Relaxed structures: Im-3m V(110) on P63/mcm Ti5Si3(10-10)

6 cells of V(110) on 1 of Ti5Si3(10-10), with [1-1-1] along [0001]; the film is strained by +2.0% and −1.1% in the plane and −0.5% along its normal. The learned potential PET-MAD placed the film on the substrate, for up to three pairs of terminations. DFT then relaxed up to 6 Å on each side of the interface, with the rest of the substrate held and the rest of the film rigid, and the same atoms of each slab alone.

The interface (Si12Ti20V36), relaxed in r2SCAN+rVV10:
68
Lattice="5.1035 0 0 0 7.44 0 0 0 38.4" pbc="T T F"
Si 1.276 2.251 7.407
Si 3.826 5.204 7.406
Ti 0 0.006 7.775
Ti 2.55 0.009 7.778
Ti 1.278 4.681 8.249
Ti 3.833 2.777 8.265
Si 3.83 0.818 9.91
Ti 1.277 1.898 9.945
Ti 3.825 5.544 9.945
Si 1.274 6.625 9.908
Ti 3.826 2.793 11.525
Ti 1.274 4.647 11.522
Ti 0.001 0 12.053
Ti 2.552 0.001 12.051
Si 1.276 2.261 12.433
Si 3.828 5.179 12.433
Si 3.828 1.459 13.823
Si 1.276 5.981 13.823
Ti 2.551 3.72 14.197
Ti 5.103 3.72 14.23
Ti 1.274 0.928 14.724
Ti 3.829 6.512 14.724
Ti 3.853 1.831 16.337
Si 1.321 2.906 16.347
Si 3.781 4.535 16.347
Ti 1.249 5.609 16.337
Ti 1.402 1.027 18.117
Ti 3.699 6.415 18.117
Ti 5.102 3.721 18.426
Ti 2.55 3.721 18.519
Si 4.006 1.394 18.845
Si 1.095 6.047 18.845
V 2.55 0.001 20.553
V 5.101 0.001 20.649
V 0.825 2.418 20.648
V 4.274 5.023 20.648
V 3.35 2.581 20.864
V 1.749 4.86 20.865
V 1.685 1.221 22.728
V 3.412 6.223 22.728
V 4.248 1.232 22.779
V 2.549 3.722 22.843
V 5.1 3.722 22.805
V 0.849 6.211 22.779
V 2.548 0.002 24.825
V 5.1 0.002 24.829
V 3.394 2.486 24.844
V 1.702 4.959 24.844
V 0.835 2.46 24.865
V 4.261 4.984 24.865
V 1.698 1.241 26.925
V 4.25 1.241 26.925
V 2.549 3.721 26.925
V 5.101 3.721 26.925
V 0.848 6.201 26.925
V 3.399 6.201 26.925
V 0.85 2.478 29.052
V 3.402 2.478 29.052
V 1.701 4.958 29.052
V 4.253 4.958 29.052
V 0 7.438 29.052
V 2.551 7.438 29.052
V 1.702 1.236 31.005
V 4.254 1.236 31.005
V 0.001 3.716 31.005
V 2.553 3.716 31.005
V 0.852 6.196 31.005
V 3.403 6.196 31.005

The strained slab of Im-3m V(110) alone (V36), relaxed in r2SCAN+rVV10:
36
Lattice="5.1035 0 0 0 7.44 0 0 0 24" pbc="T T F"
V 2.548 0.004 6.91
V 5.1 0.004 6.91
V 0.847 2.484 6.91
V 3.398 2.484 6.91
V 1.697 4.964 6.91
V 4.249 4.964 6.91
V 1.696 1.245 8.881
V 4.248 1.245 8.881
V 2.547 3.725 8.881
V 5.099 3.725 8.881
V 0.846 6.205 8.881
V 3.398 6.205 8.881
V 2.547 0.006 10.966
V 5.098 0.006 10.966
V 0.846 2.486 10.966
V 3.397 2.486 10.966
V 1.696 4.966 10.966
V 4.248 4.966 10.966
V 1.696 1.245 13.036
V 4.248 1.245 13.036
V 2.547 3.725 13.036
V 5.099 3.725 13.036
V 0.846 6.205 13.036
V 3.398 6.205 13.036
V 2.55 0.002 15.164
V 5.101 0.002 15.164
V 0.848 2.482 15.164
V 3.4 2.482 15.164
V 1.699 4.962 15.164
V 4.251 4.962 15.164
V 1.7 1.24 17.116
V 4.252 1.24 17.116
V 2.551 3.72 17.116
V 5.103 3.72 17.116
V 0.85 6.2 17.116
V 3.401 6.2 17.116

The interface (Si12Ti20V36), relaxed in r2SCAN+rVV10:
68
Lattice="5.1035 0 0 0 7.44 0 0 0 38.4" pbc="T T F"
Si 1.265 2.916 7.525
Si 3.837 4.53 7.526
Ti 3.82 1.917 7.629
Ti 1.281 5.529 7.628
Ti 1.275 0.944 9.108
Ti 3.829 6.496 9.108
Ti 0 3.72 9.677
Ti 2.552 3.721 9.669
Si 3.826 1.449 10.059
Si 1.276 5.991 10.058
Si 1.278 2.254 11.434
Si 3.828 5.185 11.435
Ti 0 0 11.826
Ti 2.552 0 11.825
Ti 3.828 2.79 12.343
Ti 1.276 4.65 12.343
Ti 1.286 1.874 13.936
Ti 3.831 5.586 13.931
Si 3.841 0.802 13.968
Si 1.274 6.645 13.976
Ti 3.862 2.804 15.518
Ti 1.306 4.743 15.658
Ti 2.555 0.005 16.128
Ti 0.01 0.035 16.16
Si 1.332 2.337 16.39
Si 3.862 5.156 16.393
Si 3.797 1.491 17.927
Ti 0.016 3.699 18.222
Ti 2.583 3.76 18.241
Si 1.18 6.045 18.486
Ti 1.266 1.127 18.617
Ti 3.74 6.476 18.558
V 3.707 2.25 20.355
V 4.515 4.769 20.546
V 1.993 4.839 20.637
V 1.129 2.485 20.692
V 0.138 7.326 20.676
V 2.659 7.286 20.677
V 2.842 3.495 22.647
V 1.997 1.016 22.667
V 4.535 1.069 22.677
V 0.279 3.519 22.658
V 1.123 5.974 22.71
V 3.676 5.997 22.66
V 3.703 2.25 24.721
V 1.157 2.257 24.74
V 4.552 4.727 24.72
V 2.006 4.745 24.765
V 0.291 7.207 24.777
V 2.843 7.211 24.76
V 1.987 1.021 26.821
V 4.539 1.021 26.821
V 0.286 3.501 26.821
V 2.838 3.501 26.821
V 1.136 5.981 26.821
V 3.688 5.981 26.821
V 1.139 2.258 28.948
V 3.691 2.258 28.948
V 1.99 4.738 28.948
V 4.541 4.738 28.948
V 0.288 7.218 28.948
V 2.84 7.218 28.948
V 1.991 1.016 30.901
V 4.543 1.016 30.901
V 0.29 3.496 30.901
V 2.841 3.496 30.901
V 1.14 5.976 30.901
V 3.692 5.976 30.901

The interface (Si12Ti20V36), relaxed in r2SCAN+rVV10:
68
Lattice="5.1035 0 0 0 7.44 0 0 0 38.4" pbc="T T F"
Ti 1.276 1.011 7.498
Ti 3.826 6.434 7.498
Ti 0.002 3.72 7.926
Ti 2.549 3.722 7.924
Si 3.829 1.453 8.143
Si 1.275 5.988 8.147
Si 1.278 2.285 9.689
Si 3.829 5.155 9.688
Ti 0 0.001 9.986
Ti 2.552 0 9.984
Ti 3.828 2.781 10.57
Ti 1.276 4.658 10.57
Si 3.828 0.802 12.156
Ti 1.276 1.86 12.156
Ti 3.828 5.58 12.156
Si 1.276 6.638 12.156
Ti 3.823 2.792 13.758
Ti 1.28 4.649 13.759
Ti 0 0 14.283
Ti 2.552 0.001 14.292
Si 1.271 2.263 14.686
Si 3.833 5.178 14.686
Si 3.831 1.459 16.045
Si 1.275 5.983 16.046
Ti 0.001 3.721 16.484
Ti 2.552 3.721 16.468
Ti 1.271 0.922 16.97
Ti 3.834 6.521 16.968
Ti 3.77 1.914 18.529
Ti 1.335 5.53 18.53
Si 1.239 2.851 18.619
Si 3.867 4.593 18.617
V 1.74 1.154 20.406
V 3.376 6.295 20.402
V 0.004 3.727 20.616
V 2.555 3.724 20.594
V 4.311 1.275 20.858
V 0.803 6.176 20.859
V 0.007 0.005 22.714
V 2.559 0.004 22.659
V 0.866 2.497 22.697
V 3.401 2.49 22.701
V 1.715 4.958 22.701
V 4.251 4.953 22.696
V 2.559 3.722 24.731
V 1.706 1.239 24.777
V 4.254 1.244 24.783
V 0.007 3.722 24.798
V 0.865 6.201 24.783
V 3.414 6.205 24.776
V 0.009 0 26.843
V 2.561 0 26.843
V 0.86 2.48 26.843
V 3.412 2.48 26.843
V 1.711 4.96 26.843
V 4.262 4.96 26.843
V 1.713 1.237 28.971
V 4.265 1.237 28.971
V 0.012 3.717 28.971
V 2.564 3.717 28.971
V 0.863 6.197 28.971
V 3.414 6.197 28.971
V 0.864 2.475 30.923
V 3.416 2.475 30.923
V 1.714 4.955 30.923
V 4.266 4.955 30.923
V 0.013 7.434 30.923
V 2.565 7.434 30.923
